Relaxed structures from a DFT study of Ir on Al's site in GaAlAs2 (P-4m2)

They can include metastable forms and reference structures, such as a clean host or a free molecule. Learned potentials proposed many of the starting structures, and made any amorphous part.

A periodic cell (Al23As48Ga24Ir, charge -1, atomic moments summing to 2 μB), relaxed in r2SCAN:
96
Lattice="8.0284 0 -11.3381 4.0142 12.0426 -5.6691 8.0284 4.0142 11.3381" pbc="T T T"
Al 10.044 10.041 -14.171
As 10.038 8.028 -12.76
As 10.048 12.046 -12.758
As 14.056 12.07 -12.779
Ga 8.024 0.022 -11.33
Ga 8.022 3.993 -11.329
Ga 8.03 8.019 -11.335
Ga 12.045 8.021 -11.331
Ga 8.039 12.039 -11.341
Ga 12.074 12.034 -11.345
As 8.063 2.007 -9.9
As 8.032 6.014 -9.914
As 12.041 6.01 -9.919
As 8.03 10.032 -9.915
As 12.047 10.026 -9.91
As 16.057 14.047 -9.929
Al 6.045 2.008 -8.513
Ir 10.036 2.009 -8.499
Al 6.028 6.017 -8.501
Al 10.038 6.005 -8.494
Al 6.021 10.045 -8.499
Al 10.041 10.031 -8.502
Al 14.05 10.028 -8.495
As 6.034 4.011 -7.088
As 10.041 3.988 -7.106
As 6.022 8.032 -7.092
As 10.031 8.027 -7.088
As 14.051 8.021 -7.084
As 6.023 12.048 -7.085
As 10.044 12.043 -7.102
As 14.052 12.045 -7.093
Ga 4.028 4.014 -5.669
Ga 8.059 4.021 -5.673
Ga 12.023 4.024 -5.673
Ga 4.015 8.035 -5.665
Ga 8.028 8.043 -5.663
Ga 12.036 8.032 -5.668
Ga 12.042 12.042 -5.676
Ga 16.059 12.042 -5.672
Ga 8.037 12.066 -5.662
As 8.038 2.005 -4.254
As 12.044 14.047 -4.251
As 4.022 2.005 -4.248
As 4.016 6.022 -4.244
As 8.032 6.035 -4.244
As 12.038 6.034 -4.241
As 4.018 10.042 -4.248
As 8.027 10.048 -4.245
As 12.039 10.039 -4.245
As 16.057 10.038 -4.245
As 16.061 14.049 -4.245
Al 2.013 2.007 -2.832
Al 6.036 2.009 -2.842
Al 10.042 2.009 -2.842
Al 2.009 6.014 -2.828
Al 6.029 6.023 -2.833
Al 10.033 6.03 -2.829
Al 14.044 6.024 -2.836
Al 10.03 10.044 -2.832
Al 14.046 10.036 -2.835
Al 6.022 10.052 -2.825
Al 14.05 14.051 -2.838
As 2.007 4.01 -1.415
As 6.027 4.015 -1.428
As 10.034 4.015 -1.423
As 14.044 4.015 -1.428
As 6.02 8.029 -1.421
As 10.032 8.035 -1.418
As 14.04 8.03 -1.426
As 10.028 12.049 -1.42
As 14.049 12.044 -1.423
Ga 4.02 3.987 0.009
Ga 8.028 4.014 -0.001
Ga 12.041 4.014 -0.004
Ga 8.023 8.021 0.004
Ga 12.038 8.029 0.002
Ga 8.007 12.03 -0.005
Ga 12.034 12.041 -0.004
As 3.985 2.003 1.443
As 8.025 6.017 1.428
As 12.047 6.019 1.42
As 8.028 10.021 1.433
As 12.044 10.037 1.426
As 12.04 14.047 1.424
Al 6.006 2.009 2.824
Al 6.013 6.014 2.837
Al 10.039 6.021 2.831
Al 10.036 10.032 2.839
Al 10.024 14.053 2.827
As 10.038 4.015 4.247
As 10.039 12.045 4.244
As 6.016 4.011 4.25
As 10.041 8.026 4.251
Ga 8.024 4.012 5.666
Ga 8.031 8.027 5.673
As 8.029 6.018 7.093

A periodic cell (Al23As48Ga24Ir, charge +1, atomic moments summing to 0.6 μB), relaxed in r2SCAN:
96
Lattice="8.0284 0 -11.3381 4.0142 12.0426 -5.6691 8.0284 4.0142 11.3381" pbc="T T T"
As 14.09 12.056 -12.856
As 10.031 8.031 -12.768
As 10.032 12.041 -12.766
Ga 12.04 8.033 -11.357
Ga 12.05 12.076 -11.378
Ga 8.052 4.041 -11.333
As 12.059 10.053 -9.952
As 8.118 2.02 -9.861
As 8.016 6.042 -9.925
As 12.045 6.023 -9.926
As 8.027 10.04 -9.926
As 16.06 14.053 -9.916
Al 6.036 2.021 -8.465
Ir 10.047 2.045 -8.454
Al 10.028 6.068 -8.54
Al 10.041 10.049 -8.533
Al 14.048 10.039 -8.515
As 6.008 4.035 -7.086
As 9.986 4.043 -7.124
As 6.014 8.033 -7.099
As 10.042 8.047 -7.1
As 14.046 8.028 -7.106
As 6.026 12.04 -7.108
As 10.046 12.042 -7.099
As 14.05 12.041 -7.099
Ga 7.987 4.027 -5.65
Ga 12.04 3.995 -5.686
Ga 8.025 8.02 -5.693
Ga 12.045 8.025 -5.681
Ga 4.052 12.038 -5.657
Ga 8.027 11.995 -5.695
Ga 12.05 12.034 -5.674
Ga 16.052 12.039 -5.674
As 4.009 2.01 -4.26
As 8.031 2.011 -4.255
As 4.007 6.023 -4.253
As 12.032 6.012 -4.266
As 4.008 10.029 -4.253
As 8.048 10.011 -4.262
As 12.054 10.025 -4.252
As 16.055 10.031 -4.256
As 12.014 14.045 -4.261
As 16.044 14.047 -4.254
As 8.025 6.031 -4.24
Al 6.033 9.992 -2.883
Al 6.012 2.005 -2.843
Al 10.036 2.008 -2.834
Al 6.003 6.008 -2.833
Al 10.037 6.015 -2.836
Al 14.05 6.013 -2.846
Al 10.049 10.02 -2.843
Al 14.06 10.027 -2.833
Al 18.058 10.043 -2.844
Al 10.025 14.035 -2.81
Al 14.032 14.049 -2.843
Al 18.054 14.049 -2.844
As 2.005 4.014 -1.433
As 6.004 3.996 -1.404
As 10.038 4.013 -1.421
As 14.065 4.028 -1.405
As 6.024 8.018 -1.425
As 10.041 8.021 -1.425
As 14.058 8.011 -1.414
As 10.053 12.025 -1.427
As 14.046 12.042 -1.433
Ga 3.977 4.004 0.019
Ga 8.025 4.014 -0.004
Ga 12.048 4.013 0.002
Ga 8.032 8.02 -0.009
Ga 12.045 8.027 -0.002
Ga 12.056 12.04 0.002
Ga 8.064 12.059 -0.008
Ga 16.05 12.058 -0.017
As 8.043 6.019 1.417
As 12.077 6.023 1.417
As 8.017 10.037 1.399
As 12.038 10.033 1.415
As 12.041 14.053 1.409
As 3.933 1.936 1.456
Al 6.028 6.024 2.821
Al 10.055 6.026 2.831
Al 10.029 10.048 2.819
Al 14.039 10.045 2.827
Al 14.047 14.046 2.82
Al 10.051 14.059 2.839
As 6.012 4.016 4.232
As 10.03 4.015 4.234
As 10.024 8.039 4.232
As 10.028 12.047 4.24
Ga 8.025 4.016 5.657
Ga 12.031 4.015 5.663
Ga 8.02 8.03 5.657
Ga 12.021 8.036 5.664
Ga 12.034 12.039 5.657
As 8.023 6.021 7.076
Al 10.03 6.021 8.488

A periodic cell (Al11As24Ga12Ir, charge +2), relaxed in HSE06:
48
Lattice="-4.0142 -8.0284 -5.6691 4.0142 -8.0284 5.6691 -8.0284 4.0142 5.6691" pbc="T T T"
Al -6.015 -6.012 -2.779
Ir -2 -6.024 -2.795
As -2.019 -8.007 -1.479
As -2.029 -4.054 -1.468
As -1.988 -12.044 -1.404
As -6.032 -8.042 -1.446
As -6.055 -3.981 -1.408
Ga -4.06 -8.011 -0.005
Ga -8.088 -4.057 -0.012
Ga -4.064 -4.039 0.005
As -3.997 -10.03 1.39
As -0.018 -10.022 1.412
As -8.025 -6.039 1.403
As -4.009 -6.028 1.418
As -0.006 -6.031 1.434
As -4.044 -2.016 1.404
As -0.039 -2.027 1.392
As 0.112 -14.05 1.486
As -8.135 -2.003 1.461
Al -6.016 -10.025 2.793
Al -2.021 -10.016 2.834
Al -10.045 -6.064 2.756
Al -6.024 -6.016 2.818
Al -2.014 -6.026 2.846
Al -2.035 -2.027 2.828
Al -6.037 -2.023 2.868
As -6.021 -12.033 4.201
As -6.015 -8.032 4.213
As -6.009 -4.029 4.241
As -1.998 -4.021 4.237
As -6.013 0.002 4.227
As -2.014 -8.035 4.264
As 2.016 -8.035 4.274
Ga -7.978 -7.982 5.648
Ga -4.045 -7.983 5.648
Ga -8.001 -3.987 5.649
Ga -7.999 -0.045 5.646
Ga -7.984 3.97 5.644
Ga -0.004 -8.032 5.674
Ga -3.995 -4.008 5.658
Ga 0.004 -4.013 5.659
Ga -4.015 -0.022 5.656
As -3.983 -6.015 7.083
As 0.05 -6.02 7.074
As -4.018 -2.013 7.078
Al -6.006 -5.989 8.435
Al -1.967 -6.028 8.484
Al -6.009 -2.012 8.493

A periodic cell (Al11As24Ga12Ir, charge +1, net moment 1 μB), relaxed in HSE06:
48
Lattice="-4.0142 -8.0284 -5.6691 4.0142 -8.0284 5.6691 -8.0284 4.0142 5.6691" pbc="T T T"
Ga -4.001 -8.025 -5.651
Al -6.091 -6.002 -2.792
As -2 -7.949 -1.49
As -2.022 -4.093 -1.482
As -2.003 -12.019 -1.404
As -6.031 -8.027 -1.436
As -6.062 -3.978 -1.405
Ga -4.023 -12.03 0
Ga 0.011 -12.013 0.017
Ga -8.021 -8.038 0.009
Ga -4.028 -7.99 -0.021
Ga -8.061 -4.014 0.041
Ga -4.04 -4.033 -0.018
As -4.01 -10.012 1.395
As -0.031 -10.006 1.414
As -8.006 -6.03 1.426
As -4.015 -6.013 1.424
As -0.008 -6.019 1.437
As -3.989 -2.012 1.395
As -0.011 -2.018 1.394
As -0.017 -14.031 1.519
As -8.018 -2.002 1.531
Al -6.012 -10.015 2.828
Al -2.03 -10.009 2.841
Al -10.031 -6.021 2.779
Al -2.016 -6.018 2.85
Al 2.007 -6.012 2.839
Ir -10.043 -2 2.787
Al -2.001 -2.008 2.828
Al -6.012 -6.023 2.854
Al -5.952 -2.016 2.868
As -2.006 -4.005 4.241
As -6.002 0.007 4.243
As -6.022 -12.009 4.26
As -6.022 -8.033 4.267
As -2.024 -8.025 4.273
As 2.009 -8.03 4.271
As -5.995 -4.02 4.258
Ga -8.014 -3.976 5.644
Ga -8.018 -0.034 5.636
Ga -4.033 -8.014 5.706
Ga -0.008 -8.018 5.679
Ga -3.994 -4.004 5.683
As -4.007 -6.009 7.109
As -0.024 -6.008 7.09
As -4.015 -2.003 7.105
Al -6.034 -6.008 8.462
Al -2.009 -6.002 8.528

A periodic cell (Al11As24Ga12Ir), relaxed in HSE06:
48
Lattice="-4.0142 -8.0284 -5.6691 4.0142 -8.0284 5.6691 -8.0284 4.0142 5.6691" pbc="T T T"
Ga -4.022 -7.995 -5.623
Al -6.191 -6.009 -2.796
As -1.988 -7.874 -1.556
As -2.018 -4.183 -1.56
As -2.006 -12.011 -1.419
As -6.033 -8.035 -1.434
As -6.066 -3.99 -1.406
Ga -3.986 -7.987 -0.063
Ga -3.997 -4.054 -0.069
Ga -0.015 -12.058 0.045
Ga -8.015 -8.038 0.024
Ga -8.031 -3.975 0.091
As -4.018 -10.005 1.389
As -0.046 -10.011 1.393
As -7.987 -6.031 1.441
As -4.017 -6.019 1.41
As -0.002 -6.025 1.421
As -3.912 -2.034 1.363
As 0.018 -2.028 1.368
As -0.152 -14.039 1.563
As -7.899 -2.005 1.608
Ir -10.057 -2.013 2.611
Al 1.964 -10.064 2.802
Al -2.034 -10.022 2.835
Al -10.022 -5.989 2.788
Al -2.012 -6.025 2.832
Al 2.001 -6.019 2.84
Al -1.956 -2.01 2.817
Al -6.003 -10.027 2.857
Al -5.993 -6.039 2.874
Al -5.839 -2.022 2.858
As -2.009 -4.012 4.236
As -6.013 -12.017 4.302
As -6.019 -8.045 4.302
As -2.031 -8.029 4.262
As 2.007 -8.047 4.258
As -5.98 -4.02 4.261
As -5.994 -0.008 4.25
Ga -8.04 -3.979 5.608
Ga -8.054 -0.047 5.596
Ga -4.011 -8.064 5.749
Ga -0.011 -8.027 5.666
Ga -3.992 -4.02 5.698
Ga -0.011 -4.001 5.665
As -4.031 -6.025 7.122
As -0.1 -6.013 7.078
As -4.005 -2.01 7.119
Al -2.046 -6.002 8.555

A periodic cell (Al11As24Ga12Ir, charge -1, net moment 3 μB), relaxed in HSE06:
48
Lattice="-4.0142 -8.0284 -5.6691 4.0142 -8.0284 5.6691 -8.0284 4.0142 5.6691" pbc="T T T"
Al -5.989 -6.022 -2.852
Al -2.01 -10.007 -2.823
Ir -2.004 -6.016 -2.824
As -2.011 -12.034 -1.433
As -6.014 -8.019 -1.418
As -2.01 -7.999 -1.435
As -6.012 -4.023 -1.429
As -2.002 -4.042 -1.431
Ga -0.01 -16.034 0.005
Ga -0.007 -12.075 0.01
Ga -8.032 -8.017 -0.003
Ga -3.99 -8.035 0.001
Ga -0.03 -8.042 -0.007
Ga -8.018 -3.987 0.01
Ga -3.99 -4.002 -0.009
Ga -0.024 -3.994 0
As 0.048 -14.059 1.441
As 0.003 -10.056 1.417
As -4.021 -10.046 1.432
As -8.031 -6.012 1.423
As -4.015 -6.015 1.417
As 0.004 -6.019 1.409
As -8.065 -2.002 1.44
As -4.017 -1.998 1.433
As 0.005 -1.984 1.426
Al 1.999 -10.064 2.844
Al -6.027 -10.041 2.846
Al -1.998 -10.047 2.833
Al -6.019 -6.02 2.837
Al -2.001 -6.015 2.823
Al 1.998 -6.019 2.834
Al -6.045 -1.998 2.824
Al -2.002 -1.991 2.835
As -6.024 -8.028 4.247
As -2.001 -8.024 4.228
As 2.002 -8.037 4.231
As -6.034 -4.007 4.242
As -2.009 -4.008 4.241
As -6.034 0.004 4.247
As -6.023 -12.047 4.252
Ga -4.005 -8.051 5.674
Ga 0.001 -8.029 5.667
Ga -4.024 -4.02 5.668
Ga 0.001 -4.019 5.672
As -4.023 -6.03 7.09
As 0 -6.026 7.097
As -4.018 -2.006 7.087
Al -2.014 -6.019 8.505

A periodic cell (Al11As24Ga12Ir, charge -2, net moment 2 μB), relaxed in HSE06:
48
Lattice="-4.0142 -8.0284 -5.6691 4.0142 -8.0284 5.6691 -8.0284 4.0142 5.6691" pbc="T T T"
Al -2.002 -9.962 -2.798
Al -6.071 -6.025 -2.849
As -1.991 -7.897 -1.5
As -1.989 -4.149 -1.504
As -2.024 -12.02 -1.445
As -6.01 -8.02 -1.407
As -6.009 -4.029 -1.425
Ga -3.942 -4.011 -0.05
Ga -0.035 -16.02 0.022
Ga -0.036 -12.089 0.027
Ga -8.024 -8.01 0.014
Ga -3.941 -8.027 -0.031
Ga -0.057 -8.044 -0.03
Ga -0.057 -3.992 -0.025
Ga -7.99 -3.96 0.054
As -0.089 -14.059 1.446
As -0.01 -10.058 1.415
As -4.023 -10.038 1.432
As -8.017 -6.009 1.447
As -4.013 -6.013 1.411
As 0.006 -6.02 1.396
As -3.954 -2.005 1.417
As 0.035 -1.983 1.42
As -7.968 -2.002 1.506
Ir -10.068 -2.008 2.659
Al -2.002 -10.054 2.838
Al -1.995 -6.014 2.814
Al 1.986 -6.019 2.835
Al -5.955 -1.994 2.827
Al -1.964 -1.981 2.832
Al 1.969 -10.11 2.868
Al -6.019 -10.043 2.867
Al -6.002 -6.029 2.857
As -2.006 -8.021 4.226
As 1.99 -8.049 4.215
As -2.012 -4.005 4.241
As -6.016 -12.04 4.294
As -6.021 -8.037 4.282
As -6.022 -4.005 4.25
As -6.026 0.004 4.262
Ga -3.99 -8.08 5.716
Ga -0.001 -8.029 5.664
Ga -4.023 -4.027 5.683
Ga -0.004 -4.015 5.675
As -4.049 -6.033 7.11
As -0.068 -6.025 7.097
As -4.013 -2.006 7.104
Al -2.051 -6.011 8.533

A periodic cell (Al11As24Ga12Ir, charge -4), relaxed in HSE06:
48
Lattice="-4.0142 -8.0284 -5.6691 4.0142 -8.0284 5.6691 -8.0284 4.0142 5.6691" pbc="T T T"
Al -5.904 -6.037 -2.911
Al -2.009 -9.932 -2.744
As -2.031 -12.03 -1.455
As -5.981 -7.998 -1.389
As -1.986 -7.919 -1.431
As -5.936 -4.064 -1.444
As -1.958 -4.122 -1.443
Ga -0.046 -15.983 0.019
Ga -0.038 -12.168 0.033
Ga -3.914 -8.064 0.014
Ga -0.066 -8.082 0.012
Ga -8.024 -7.979 0.005
Ga -3.898 -3.974 -0.018
Ga -7.942 -3.941 0.021
Ga -0.062 -3.93 0.03
As 0.028 -10.124 1.418
As -4.002 -6.008 1.416
As 0.032 -6.007 1.373
As 0.155 -14.087 1.47
As -4.022 -10.086 1.476
As -8.037 -5.984 1.459
As -8.081 -2.002 1.461
As -3.996 -1.965 1.472
As 0.042 -1.922 1.47
Al -1.957 -10.087 2.833
Al -6.003 -6.027 2.848
Al -1.965 -6.004 2.795
Al 1.989 -6.018 2.832
Ir -9.979 -2.011 2.838
Al -6.071 -1.973 2.803
Al -1.971 -1.951 2.849
Al -6.021 -10.067 2.89
Al 1.973 -10.143 2.903
As 1.98 -8.05 4.187
As -1.964 -8.018 4.182
As -6.048 -3.995 4.244
As -2.011 -3.999 4.246
As -6.012 -12.073 4.294
As -6.018 -8.034 4.27
As -6.049 0.014 4.269
Ga -3.957 -8.103 5.684
Ga 0.015 -8.026 5.664
Ga -4.041 -4.04 5.679
Ga 0.006 -4.035 5.684
As -4.054 -6.054 7.108
As -0.005 -6.036 7.115
As -4.004 -1.999 7.091
Al -2.03 -6.019 8.511

A periodic cell (Al11As24Ga12Ir, charge -3, net moment 1 μB), relaxed in HSE06:
48
Lattice="-4.0142 -8.0284 -5.6691 4.0142 -8.0284 5.6691 -8.0284 4.0142 5.6691" pbc="T T T"
Al -5.958 -6.04 -2.881
Al -1.994 -9.903 -2.761
As -2.022 -12.006 -1.457
As -5.984 -8.007 -1.381
As -1.981 -7.856 -1.433
As -1.977 -4.182 -1.424
As -5.948 -4.057 -1.433
Ga -0.025 -16.008 0.005
Ga -4.003 -12.052 0.015
Ga -0.029 -12.129 0.017
Ga -0.056 -8.063 0.017
Ga -8.026 -7.994 0.008
Ga -3.918 -8.044 0.017
Ga -7.952 -3.96 0.009
Ga -3.919 -3.981 0.004
Ga -0.057 -3.957 0.029
As 0.044 -14.077 1.431
As 0.028 -10.103 1.421
As -4.004 -6.008 1.433
As 0.029 -6.012 1.408
As -8.023 -2.014 1.442
As -4.013 -10.07 1.467
As -8.023 -5.991 1.451
As -3.98 -1.968 1.471
As 0.046 -1.94 1.456
Ir -10.018 -1.998 2.744
Al -1.964 -10.078 2.842
Al -1.975 -6.004 2.817
Al -6.038 -1.981 2.814
Al 1.989 -10.175 2.895
Al -6.019 -10.06 2.874
Al -6.004 -6.021 2.859
Al 1.997 -6.021 2.85
Al -1.962 -1.958 2.853
As 2.002 -8.077 4.197
As -1.969 -8.02 4.205
As -6.003 -12.065 4.28
As -6.015 -8.037 4.267
As -6.041 -3.997 4.256
As -2.005 -3.998 4.253
As -6.045 0.008 4.272
Ga -3.964 -8.098 5.676
Ga 0.023 -8.029 5.669
Ga -4.033 -4.035 5.682
As -4.043 -6.057 7.101
As -0.015 -6.031 7.111
As -4.009 -2.003 7.098
Al -2.031 -6.026 8.514

A periodic cell (Al11As24Ga12Ir, net moment 2 μB), relaxed in HSE06:
48
Lattice="-4.0142 -8.0284 -5.6691 4.0142 -8.0284 5.6691 -8.0284 4.0142 5.6691" pbc="T T T"
Al -6.01 -6.022 -2.841
As -2.013 -12.003 -1.438
As -6.018 -8.019 -1.421
As -2.002 -7.907 -1.399
As -2.023 -4.136 -1.398
As -6.019 -4.016 -1.43
Ga -4.014 -12.041 0
Ga -4.018 -8.016 0.018
Ga 0.006 -8.019 0.018
Ga -8.03 -4.01 -0.014
Ga -4.029 -4.016 0.02
Ga 0 -4.022 0.005
As 0.026 -14.041 1.435
As 0.002 -10.053 1.417
As -4.011 -10.041 1.424
As -8.03 -6.01 1.417
As -4.026 -6.015 1.44
As 0.006 -6.017 1.442
As -8.053 -2.014 1.433
As -4.011 -1.997 1.433
As -0.004 -1.99 1.416
Al -6.025 -10.035 2.827
Al -2 -10.038 2.835
Al -6.033 -6.016 2.846
Al -2.009 -6.014 2.84
Al 2.01 -6.021 2.845
Al -10.035 -5.946 2.821
Ir -10.038 -2.005 2.805
Al -6.034 -2.006 2.832
Al -2.003 -1.998 2.842
As -6.02 -12.044 4.232
As 2.014 -8.069 4.239
As -6.024 -8.032 4.238
As -2.001 -8.027 4.237
As -6.029 -4.008 4.249
As -2.009 -4.009 4.247
As -6.029 0.002 4.241
Ga -8.017 -12.036 5.659
Ga -8.028 -8.03 5.654
Ga -4.013 -8.043 5.656
Ga 0.005 -8.034 5.667
Ga -4.021 -4.015 5.671
Ga -4.02 0.005 5.665
As -4.014 -6.037 7.082
As 0.004 -6.025 7.085
As -4.022 -2.004 7.088
Al -6.018 -6.097 8.49
Al -2.007 -6.026 8.496

A periodic cell (Al11As24Ga12Ir, charge -1, net moment 1 μB), relaxed in HSE06:
48
Lattice="-4.0142 -8.0284 -5.6691 4.0142 -8.0284 5.6691 -8.0284 4.0142 5.6691" pbc="T T T"
Ga -4.024 -7.988 -5.622
Al -2.012 -9.963 -2.818
Al -6.128 -6.022 -2.817
As -2.007 -7.868 -1.481
As -1.994 -4.183 -1.548
As -2.022 -12.011 -1.442
As -6.019 -8.031 -1.415
As -6.048 -4.012 -1.399
Ga -3.97 -4.066 -0.061
Ga -0.032 -12.067 0.02
Ga -8.021 -8.01 0.021
Ga -3.97 -8.042 -0.023
Ga -0.045 -8.037 -0.031
Ga -8.024 -3.952 0.086
As -4.024 -10.046 1.433
As -0.017 -10.046 1.413
As -4.019 -6.036 1.417
As 0.008 -6.029 1.407
As -3.929 -2.038 1.376
As 0.023 -2.01 1.391
As -0.126 -14.009 1.497
As -8.018 -6.007 1.457
As -7.938 -1.943 1.538
Ir -10.065 -2.01 2.637
Al 1.986 -10.098 2.822
Al -2.009 -10.047 2.839
Al -1.999 -6.012 2.817
Al 1.994 -6.018 2.841
Al -5.904 -2.012 2.828
Al -1.963 -1.998 2.825
Al -6.02 -10.035 2.865
Al -6.004 -6.028 2.867
As 2.017 -8.055 4.244
As -2.001 -8.02 4.222
As -2.009 -4.007 4.241
As -6.001 -0.005 4.248
As -6.017 -12.029 4.297
As -6.021 -8.036 4.285
As -6.017 -4.008 4.257
Ga -8.056 -0.029 5.615
Ga -3.983 -8.051 5.699
Ga 0.001 -8.039 5.66
Ga -4.015 -4.008 5.682
Ga -0.006 -4.016 5.671
As -4.029 -6.018 7.099
As -0.077 -6.032 7.086
As -4.014 -1.997 7.109
Al -2.045 -6.008 8.538

A periodic cell (Al11As24Ga12Ir, charge +2), relaxed in DD-RSH-CAM:
48
Lattice="-4.0142 -8.0284 -5.6691 4.0142 -8.0284 5.6691 -8.0284 4.0142 5.6691" pbc="T T T"
Al -6.012 -6.011 -2.78
Ir -1.997 -6.024 -2.788
As -6.029 -8.041 -1.452
As -2.022 -8.008 -1.491
As -2.028 -4.053 -1.478
As -1.985 -12.044 -1.407
As -6.058 -3.98 -1.414
Ga -4.056 -8.012 -0.007
Ga -8.088 -4.055 -0.009
Ga -4.062 -4.038 0
As -3.997 -10.031 1.397
As -0.019 -10.02 1.414
As -8.024 -6.04 1.41
As -4.008 -6.026 1.42
As -0.007 -6.033 1.442
As -4.047 -2.019 1.412
As -0.041 -2.025 1.394
As 0.119 -14.053 1.5
As -8.143 -2.002 1.47
Al -6.017 -10.025 2.792
Al -2.02 -10.015 2.834
Al -10.048 -6.066 2.755
Al -6.021 -6.016 2.818
Al -2.016 -6.027 2.847
Al -2.035 -2.027 2.827
Al -6.043 -2.023 2.867
As -6.019 -12.032 4.196
As -6.017 -8.033 4.207
As -6.009 -4.03 4.237
As -2.001 -4.021 4.231
As -6.016 0.002 4.22
As -2.014 -8.036 4.261
As 2.015 -8.034 4.27
Ga -4.047 -7.986 5.649
Ga -8.005 -3.985 5.645
Ga -8.002 -0.048 5.645
Ga -7.983 3.976 5.645
Ga -7.976 -7.988 5.653
Ga -0.003 -8.034 5.675
Ga -3.996 -4.011 5.659
Ga 0.004 -4.011 5.657
Ga -4.015 -0.02 5.653
As -3.981 -6.018 7.091
As 0.054 -6.018 7.076
As -4.019 -2.011 7.08
Al -6.007 -5.988 8.435
Al -1.963 -6.027 8.484
Al -6.008 -2.011 8.493

A periodic cell (Al11As24Ga12Ir, charge +1, net moment 1 μB), relaxed in DD-RSH-CAM:
48
Lattice="-4.0142 -8.0284 -5.6691 4.0142 -8.0284 5.6691 -8.0284 4.0142 5.6691" pbc="T T T"
Ga -4 -8.018 -5.65
Al -6.095 -6.001 -2.793
As -2 -7.947 -1.501
As -2.021 -4.095 -1.491
As -2 -12.018 -1.41
As -6.028 -8.027 -1.441
As -6.066 -3.977 -1.412
Ga -4.022 -12.028 -0.002
Ga 0.011 -12.019 0.021
Ga -8.02 -8.036 0.007
Ga -4.024 -7.991 -0.023
Ga -8.061 -4.012 0.045
Ga -4.041 -4.033 -0.023
As -4.009 -10.012 1.401
As -0.033 -10.005 1.416
As -8.004 -6.031 1.434
As -4.015 -6.011 1.427
As -0.009 -6.021 1.446
As -3.986 -2.016 1.401
As -0.011 -2.016 1.393
As -0.018 -14.032 1.533
As -8.018 -2.001 1.541
Al -6.013 -10.015 2.828
Al -2.029 -10.007 2.84
Al -10.032 -6.02 2.778
Al 2.008 -6.011 2.839
Ir -10.04 -1.999 2.789
Al -1.998 -2.008 2.827
Al -6.009 -6.024 2.855
Al -2.018 -6.019 2.851
Al -5.95 -2.017 2.867
As -2.008 -4.005 4.235
As -6.004 0.006 4.237
As -6.02 -12.008 4.256
As -6.024 -8.034 4.263
As -2.024 -8.026 4.27
As 2.008 -8.03 4.266
As -5.993 -4.021 4.254
Ga -8.015 -3.974 5.641
Ga -8.019 -0.037 5.635
Ga -4.035 -8.017 5.708
Ga -0.008 -8.02 5.68
Ga -3.994 -4.007 5.685
As -4.008 -6.013 7.118
As -0.027 -6.006 7.091
As -4.015 -2.002 7.108
Al -6.036 -6.01 8.463
Al -2.008 -6 8.529

A periodic cell (Al11As24Ga12Ir), relaxed in DD-RSH-CAM:
48
Lattice="-4.0142 -8.0284 -5.6691 4.0142 -8.0284 5.6691 -8.0284 4.0142 5.6691" pbc="T T T"
Ga -4.022 -7.986 -5.621
Al -6.204 -6.009 -2.793
As -1.988 -7.864 -1.569
As -2.018 -4.193 -1.572
As -2.001 -12.009 -1.425
As -6.031 -8.036 -1.438
As -6.072 -3.989 -1.411
Ga -3.982 -7.987 -0.066
Ga -3.997 -4.055 -0.076
Ga -8.015 -8.036 0.023
Ga -0.015 -12.064 0.051
Ga -8.031 -3.973 0.097
As -4.017 -10.004 1.395
As -0.047 -10.008 1.393
As -7.986 -6.032 1.45
As -4.018 -6.018 1.412
As -0.003 -6.027 1.429
As -3.903 -2.038 1.366
As 0.022 -2.027 1.366
As -0.162 -14.039 1.581
As -7.889 -2.004 1.62
Ir -10.054 -2.012 2.596
Al 1.96 -10.069 2.805
Al -2.032 -10.021 2.834
Al -10.023 -5.985 2.789
Al -2.015 -6.026 2.832
Al 2.003 -6.019 2.841
Al -1.949 -2.01 2.816
Al -6.004 -10.027 2.857
Al -5.991 -6.04 2.876
Al -5.829 -2.022 2.859
As -2.01 -4.012 4.229
As -5.995 -0.008 4.246
As -6.012 -12.015 4.301
As -6.021 -8.046 4.299
As -2.032 -8.029 4.258
As 2.007 -8.049 4.252
As -5.977 -4.021 4.258
Ga -8.043 -3.976 5.604
Ga -8.057 -0.051 5.594
Ga -0.01 -8.029 5.666
Ga -3.99 -4.023 5.701
Ga -0.01 -3.998 5.662
Ga -4.012 -8.068 5.752
As -4.034 -6.029 7.131
As -0.109 -6.011 7.079
As -4.005 -2.008 7.122
Al -2.049 -6.001 8.557

A periodic cell (Al11As24Ga12Ir, charge -1, net moment 3 μB), relaxed in DD-RSH-CAM:
48
Lattice="-4.0142 -8.0284 -5.6691 4.0142 -8.0284 5.6691 -8.0284 4.0142 5.6691" pbc="T T T"
Al -5.994 -6.023 -2.856
Al -2.01 -10.011 -2.821
Ir -2.002 -6.016 -2.824
As -2.009 -12.037 -1.438
As -6.012 -8.018 -1.423
As -2.012 -8.005 -1.438
As -6.014 -4.025 -1.436
As -2 -4.036 -1.433
Ga -0.012 -16.033 0.003
Ga -0.008 -12.077 0.011
Ga -8.032 -8.015 -0.006
Ga -3.99 -8.039 0.003
Ga -0.03 -8.042 -0.008
Ga -8.016 -3.989 0.012
Ga -3.991 -3.999 -0.011
Ga -0.024 -3.994 0.002
As 0.041 -14.062 1.445
As 0.004 -10.054 1.42
As -4.022 -10.048 1.442
As -8.031 -6.014 1.431
As -4.016 -6.013 1.418
As 0.003 -6.021 1.415
As -8.059 -2 1.44
As -4.014 -2.001 1.442
As 0.007 -1.982 1.429
Al 1.998 -10.062 2.846
Al -6.03 -10.041 2.847
Al -1.997 -10.046 2.834
Al -6.018 -6.019 2.837
Al -2.003 -6.015 2.822
Al 2 -6.019 2.832
Al -6.044 -1.998 2.822
Al -1.998 -1.99 2.836
As -6.021 -12.048 4.249
As -6.026 -8.027 4.242
As -1.999 -8.024 4.222
As 1.999 -8.035 4.225
As -6.032 -4.006 4.238
As -2.011 -4.008 4.235
As -6.036 0.003 4.241
Ga -4.004 -8.049 5.671
Ga 0.001 -8.032 5.669
Ga -4.023 -4.022 5.669
Ga 0.001 -4.017 5.67
As -4.024 -6.032 7.098
As -0.004 -6.024 7.098
As -4.017 -2.003 7.089
Al -2.013 -6.02 8.506
